Relaxed surfaces of Mo2O3 (R-3c)

Miller indices refer to the conventional cell with roughly a = 5.4 Å, c = 14.3 Å. A slab's termination, or an adsorbate's site, needn't be the most stable one. Unless it was free, the lattice is the bulk crystal's, which may come from another functional.

A (0001) slab with CO added as an adsorbate (1 C, 24 Mo and 37 O atoms), relaxed in r2SCAN+U with the first 18 atoms held:
62
Lattice="0 9.1677 0 -7.9395 4.5838 0 0 0 24.1446" pbc="T T F"
Mo -0.004 0.003 6.687
Mo -2.65 4.587 6.685
Mo -5.298 9.172 6.686
O -1 1.604 7.096
O -3.544 2.927 7.095
O -6.057 4.646 7.085
O -0.763 4.646 7.087
O -3.647 6.187 7.093
O -6.189 7.511 7.093
O -0.898 7.511 7.097
O -3.413 9.23 7.086
O -6.295 10.773 7.094
Mo -5.301 3.061 8.22
Mo -0.005 3.061 8.22
Mo -2.655 7.645 8.219
Mo -5.299 6.113 8.432
Mo -0.007 6.114 8.436
Mo -2.653 10.698 8.433
O -1.682 3.063 9.579
O -4.465 4.509 9.58
O -7.111 6.188 9.572
O -1.823 6.193 9.574
O -4.33 7.643 9.582
O -7.102 9.095 9.577
O -1.817 9.088 9.58
O -4.464 10.778 9.575
O -6.97 12.22 9.582
Mo -2.658 4.59 10.659
Mo -5.296 9.173 10.663
Mo -0.005 9.164 10.655
Mo -5.296 3.059 10.986
Mo -0.002 3.06 10.98
Mo -2.656 7.639 10.988
O -0.833 1.444 12.045
O -0.978 4.592 12.044
O -3.48 3.131 12.061
O -6.269 4.592 12.064
O -3.496 6.038 12.083
O -6.135 7.731 12.066
O -0.843 7.711 12.062
O -3.621 9.173 12.072
O -6.137 10.622 12.072
Mo -2.616 1.534 13.204
Mo -5.311 6.131 13.214
Mo -0.019 6.099 13.207
Mo -2.63 4.573 13.419
Mo -5.299 9.174 13.426
Mo -0.012 9.173 13.417
O -1.72 3.01 14.441
O -7.036 6.095 14.483
O -7.062 9.269 14.523
O -4.404 4.726 14.551
O -1.651 6.026 14.568
O -4.537 7.59 14.567
O -1.753 9.306 14.566
O -4.278 10.63 14.552
O -7.195 12.161 14.552
Mo -2.643 7.639 14.93
Mo -5.3 12.224 14.905
Mo -7.872 7.667 15.26
C -6.36 7.64 16.808
O -5.67 7.583 17.708

A (0001) slab with H2O added as an adsorbate (2 H, 24 Mo and 37 O atoms), relaxed in r2SCAN+U with the first 18 atoms held:
63
Lattice="0 9.1677 0 -7.9395 4.5838 0 0 0 24.1446" pbc="T T F"
Mo -0.004 0.003 6.687
Mo -2.65 4.587 6.685
Mo -5.298 9.172 6.686
O -1 1.604 7.096
O -3.544 2.927 7.095
O -6.057 4.646 7.085
O -0.763 4.646 7.087
O -3.647 6.187 7.093
O -6.189 7.511 7.093
O -0.898 7.511 7.097
O -3.413 9.23 7.086
O -6.295 10.773 7.094
Mo -5.301 3.061 8.22
Mo -0.005 3.061 8.22
Mo -2.655 7.645 8.219
Mo -5.299 6.113 8.432
Mo -0.007 6.114 8.436
Mo -2.653 10.698 8.433
O -1.68 3.06 9.579
O -4.459 4.509 9.578
O -7.11 6.19 9.572
O -1.818 6.197 9.575
O -4.327 7.638 9.583
O -7.105 9.092 9.577
O -1.817 9.092 9.582
O -4.469 10.77 9.573
O -6.979 12.229 9.579
Mo -0.006 0.007 10.66
Mo -2.649 4.587 10.658
Mo -5.302 9.164 10.662
Mo -0.001 3.059 10.983
Mo -2.653 7.643 10.985
Mo -5.301 12.225 10.982
O -3.487 3.138 12.044
O -0.829 1.458 12.077
O -6.275 4.583 12.064
O -0.971 4.587 12.064
O -3.498 6.035 12.069
O -6.139 7.707 12.073
O -0.84 7.727 12.071
O -3.623 9.174 12.063
O -6.134 10.616 12.056
Mo -2.662 1.549 13.205
Mo -5.299 6.096 13.217
Mo -7.928 10.703 13.209
Mo -2.668 4.576 13.417
Mo -5.295 9.182 13.421
Mo -0.001 9.163 13.426
O -4.42 4.652 14.504
O -1.654 6.032 14.544
O -4.35 10.694 14.455
O -7.175 12.164 14.534
O -1.912 3.004 14.582
O -6.951 6.052 14.607
O -4.545 7.578 14.56
O -7.042 9.335 14.583
O -1.763 9.312 14.558
Mo -0.028 3.104 14.906
Mo -2.652 7.638 14.913
Mo -5.336 12.234 15.219
H -6.48 5.301 15.943
O -6.245 4.603 16.629
H -7.099 4.28 16.938

A (0001) slab (24 Mo and 36 O atoms), relaxed in r2SCAN+U with the first 18 atoms held:
60
Lattice="0 9.1677 0 -7.9395 4.5838 0 0 0 24.1446" pbc="T T F"
Mo -0.004 0.003 6.687
Mo -2.65 4.587 6.685
Mo -5.298 9.172 6.686
O -1 1.604 7.096
O -3.544 2.927 7.095
O -6.057 4.646 7.085
O -0.763 4.646 7.087
O -3.647 6.187 7.093
O -6.189 7.511 7.093
O -0.898 7.511 7.097
O -3.413 9.23 7.086
O -6.295 10.773 7.094
Mo -5.301 3.061 8.22
Mo -0.005 3.061 8.22
Mo -2.655 7.645 8.219
Mo -5.299 6.113 8.432
Mo -0.007 6.114 8.436
Mo -2.653 10.698 8.433
O -1.682 3.059 9.579
O -4.46 4.509 9.579
O -7.111 6.19 9.573
O -1.82 6.191 9.573
O -4.33 7.642 9.58
O -7.105 9.093 9.579
O -1.814 9.093 9.578
O -4.465 10.775 9.573
O -6.975 12.226 9.581
Mo -2.653 4.586 10.661
Mo -5.298 9.17 10.662
Mo -0.007 9.17 10.662
Mo -5.298 3.059 10.983
Mo -0.004 3.058 10.981
Mo -2.652 7.642 10.982
O -0.838 1.455 12.069
O -3.49 3.135 12.065
O -6.268 4.586 12.063
O -0.974 4.586 12.062
O -3.485 6.038 12.07
O -6.137 7.72 12.064
O -0.845 7.72 12.065
O -3.621 9.17 12.063
O -6.131 10.622 12.071
Mo -2.649 1.53 13.209
Mo -5.297 6.116 13.21
Mo -0.005 6.114 13.209
Mo -2.649 4.583 13.423
Mo -5.296 9.167 13.424
Mo -0.003 9.168 13.423
O -4.405 4.719 14.547
O -6.95 6.041 14.549
O -1.657 6.041 14.548
O -7.053 9.302 14.549
O -1.759 9.302 14.549
O -4.303 10.624 14.548
O -1.891 2.999 14.556
O -4.538 7.583 14.556
O -7.185 12.167 14.554
Mo -0.006 3.058 14.959
Mo -2.652 7.642 14.959
Mo -5.299 12.225 14.954
